Relaxed surfaces of MgAl2Ge2 (P-3m1)

Miller indices refer to the conventional cell with roughly a = 4.1 Å, c = 6.8 Å. A slab's termination, or an adsorbate's site, needn't be the most stable one. Unless it was free, the lattice is the bulk crystal's, which may come from another functional.

A (0001) slab (8 Al, 8 Ge and 4 Mg atoms), relaxed in RPBE:
20
Lattice="4.1642 0 0 0 7.2126 0 0 0 28.0756" pbc="T T F"
Mg 0 0.104 7.753
Ge 0 2.462 8.814
Ge 2.082 6.036 8.777
Al 0 4.802 9.611
Al 2.082 1.28 9.785
Al 0 2.346 11.513
Al 2.082 6.087 11.501
Ge 0 4.806 12.268
Ge 2.082 1.216 12.504
Mg 2.082 3.662 14.025
Mg 0 7.157 14.05
Ge 0 2.39 15.572
Ge 2.082 6.013 15.808
Al 2.082 1.26 16.562
Al 0 4.731 16.575
Al 0 2.327 18.291
Al 2.082 6.017 18.464
Ge 2.082 1.144 19.261
Ge 0 4.782 19.299
Mg 2.082 3.502 20.323

A (0001) slab with Cl added as an adsorbate (16 Al, 1 Cl, 16 Ge and 8 Mg atoms), relaxed in RPBE with the first 22 atoms held:
41
Lattice="4.1642 7.2126 0 -4.1642 7.2126 0 0 0 28.0756" pbc="T T F"
Mg 0 0.104 6.503
Mg 0 7.317 6.503
Ge -2.082 6.036 7.527
Ge 2.082 6.036 7.527
Ge 0 2.462 7.564
Ge 0 9.675 7.564
Al 0 4.802 8.361
Al 0 12.015 8.361
Al -2.082 8.492 8.535
Al 2.082 8.492 8.535
Al 0 2.346 10.263
Al -2.082 6.087 10.251
Al 2.082 6.087 10.251
Al 0 9.559 10.263
Ge 0 4.806 11.018
Ge 0 12.018 11.018
Ge -2.082 8.429 11.254
Ge 2.082 8.429 11.254
Mg -2.082 3.662 12.775
Mg 2.082 3.662 12.775
Mg 0 7.157 12.8
Mg 0 14.37 12.8
Ge 0 2.416 14.3
Ge 0 9.592 14.356
Ge -2.169 6.003 14.545
Ge 2.169 6.003 14.545
Al 0 4.814 15.264
Al -2.097 8.454 15.363
Al 2.097 8.454 15.363
Al 0 11.887 15.512
Al 0 2.421 16.973
Al 0 9.488 17.109
Al -2.209 6.006 17.264
Al 2.209 6.006 17.264
Ge 0 4.907 17.842
Ge -2.135 8.394 18.027
Ge 2.135 8.394 18.027
Ge 0 11.82 18.266
Mg -1.7 3.481 19.385
Mg 1.7 3.481 19.385
Cl 0 3.305 21.174

A (0001) slab with OH added as an adsorbate (16 Al, 16 Ge, 1 H, 8 Mg and 1 O atoms), relaxed in RPBE with the first 22 atoms held:
42
Lattice="4.1642 7.2126 0 -4.1642 7.2126 0 0 0 28.0756" pbc="T T F"
Mg 0 0.104 6.503
Mg 0 7.317 6.503
Ge -2.082 6.036 7.527
Ge 2.082 6.036 7.527
Ge 0 2.462 7.564
Ge 0 9.675 7.564
Al 0 4.802 8.361
Al 0 12.015 8.361
Al -2.082 8.492 8.535
Al 2.082 8.492 8.535
Al 0 2.346 10.263
Al -2.082 6.087 10.251
Al 2.082 6.087 10.251
Al 0 9.559 10.263
Ge 0 4.806 11.018
Ge 0 12.018 11.018
Ge -2.082 8.429 11.254
Ge 2.082 8.429 11.254
Mg -2.082 3.662 12.775
Mg 2.082 3.662 12.775
Mg 0 7.157 12.8
Mg 0 14.37 12.8
Ge 0 2.413 14.292
Ge 0 9.596 14.368
Ge -2.18 6.007 14.544
Ge 2.18 6.007 14.544
Al 0 4.824 15.233
Al -2.094 8.452 15.363
Al 2.094 8.452 15.363
Al 0 11.887 15.536
Al 0 2.436 16.951
Al 0 9.489 17.122
Al -2.231 6.008 17.283
Al 2.231 6.008 17.283
Ge 0 4.944 17.796
Ge -2.14 8.404 18.029
Ge 2.14 8.404 18.029
Ge 0 11.801 18.305
Mg -1.569 3.468 19.408
Mg 1.569 3.468 19.408
O 0 3.315 20.678
H 0 2.665 21.397

A (0001) slab (16 Al, 16 Ge and 8 Mg atoms), relaxed in RPBE with the first 22 atoms held:
40
Lattice="4.1642 7.2126 0 -4.1642 7.2126 0 0 0 28.0756" pbc="T T F"
Mg 0 0.104 6.503
Mg 0 7.317 6.503
Ge -2.082 6.036 7.527
Ge 2.082 6.036 7.527
Ge 0 2.462 7.564
Ge 0 9.675 7.564
Al 0 4.802 8.361
Al 0 12.015 8.361
Al -2.082 8.492 8.535
Al 2.082 8.492 8.535
Al 0 2.346 10.263
Al -2.082 6.087 10.251
Al 2.082 6.087 10.251
Al 0 9.559 10.263
Ge 0 4.806 11.018
Ge 0 12.018 11.018
Ge -2.082 8.429 11.254
Ge 2.082 8.429 11.254
Mg -2.082 3.662 12.775
Mg 2.082 3.662 12.775
Mg 0 7.157 12.8
Mg 0 14.37 12.8
Ge 0 2.387 14.317
Ge 0 9.6 14.314
Ge -2.08 6.015 14.54
Ge 2.08 6.015 14.54
Al 0 4.735 15.313
Al -2.082 8.468 15.304
Al 2.082 8.468 15.304
Al 0 11.944 15.303
Al 0 2.333 17.024
Al 0 9.536 17.029
Al -2.087 6.013 17.196
Al 2.087 6.013 17.196
Ge 0 4.793 18.034
Ge -2.084 8.355 18.001
Ge 2.084 8.355 18.001
Ge 0 11.979 18.032
Mg -2.093 10.715 19.064
Mg 2.093 10.715 19.064
